Relaxed point defects in AlPd2 (I4/mmm)

Each is one defect in a periodic cell, named by the atoms that it adds and removes. Nearby atoms may have rearranged, and its site needn't be the most stable one. Unless it was free, the lattice is the bulk crystal's, which may come from another functional.

One Pd vacancy (Al17Pd33), relaxed in r2SCAN:
50
Lattice="-7.329 4.3974 -5.0062 -4.3974 -7.329 -5.0062 -4.3974 -7.329 5.0062" pbc="T T T"
Pd -10.263 -4.393 -8.46
Pd -10.265 -1.468 -8.46
Pd -11.726 -5.886 -6.522
Pd -8.766 -5.866 -6.521
Pd -8.772 -2.931 -6.522
Pd -8.792 0.029 -6.521
Al -10.279 -4.378 -5.103
Al -10.28 -1.484 -5.103
Al -13.204 -7.342 -4.996
Al -10.258 -7.33 -5.019
Al -7.316 -7.326 -4.981
Al -4.397 -7.329 -4.971
Al -7.316 -4.409 -4.996
Al -7.328 -1.463 -5.019
Al -7.332 1.479 -4.981
Pd -11.722 -8.793 -3.503
Pd -8.8 -8.797 -3.503
Pd -5.859 -8.793 -3.454
Pd -8.811 -5.852 -3.514
Pd -5.861 -5.868 -3.454
Pd -11.726 -5.837 -3.541
Pd -8.821 -2.932 -3.541
Pd -5.865 -2.927 -3.503
Pd -8.806 -0.016 -3.514
Pd -5.861 -0.005 -3.503
Pd -10.238 -10.278 -1.508
Pd -7.332 -10.289 -1.515
Pd -10.283 -7.311 -1.508
Pd -7.352 -7.33 -1.515
Pd -10.277 -4.387 -1.508
Pd -7.358 -4.394 -1.515
Pd -4.398 -4.375 -1.515
Pd -10.271 -1.482 -1.508
Pd -7.347 -1.488 -1.508
Pd -4.38 -1.443 -1.508
Al -5.844 -8.776 -0.097
Al -5.845 -5.882 -0.097
Al -8.792 -11.739 0.025
Al -8.796 -8.797 -0.013
Al -8.808 -5.851 0.01
Al -8.808 -2.935 0.025
Al -5.866 -2.93 -0.013
Al -2.92 -2.918 0.01
Pd -4.397 -7.329 1.422
Pd -7.318 -10.244 1.492
Pd -7.303 -7.329 1.465
Pd -7.313 -4.408 1.492
Pd -4.397 -4.423 1.465
Pd -5.852 -8.778 3.498
Pd -5.847 -5.874 3.498
